Relaxed crystal structures

Y2S (R-3m), relaxed in r2SCAN:
{"group": "R-3m", "cell": {"a": 3.794, "c": 18.791}, "sites": [["S", "3a", 0, 0, 0], ["Y", "6c", 0, 0, 0.2473]]}

Y6C3I2 (C2/m), relaxed in r2SCAN:
{"group": "C2/m", "cell": {"a": 6.461, "b": 11.179, "c": 7.572, "beta": 106.51}, "sites": [["Y", "4i", 0.2825, 0, 0.3224], ["Y", "8j", 0.2287, 0.1627, 0.6749], ["I", "4g", 0, 0.1671, 0], ["C", "2c", 0, 0, 0.5], ["C", "4h", 0, 0.3309, 0.5]]}
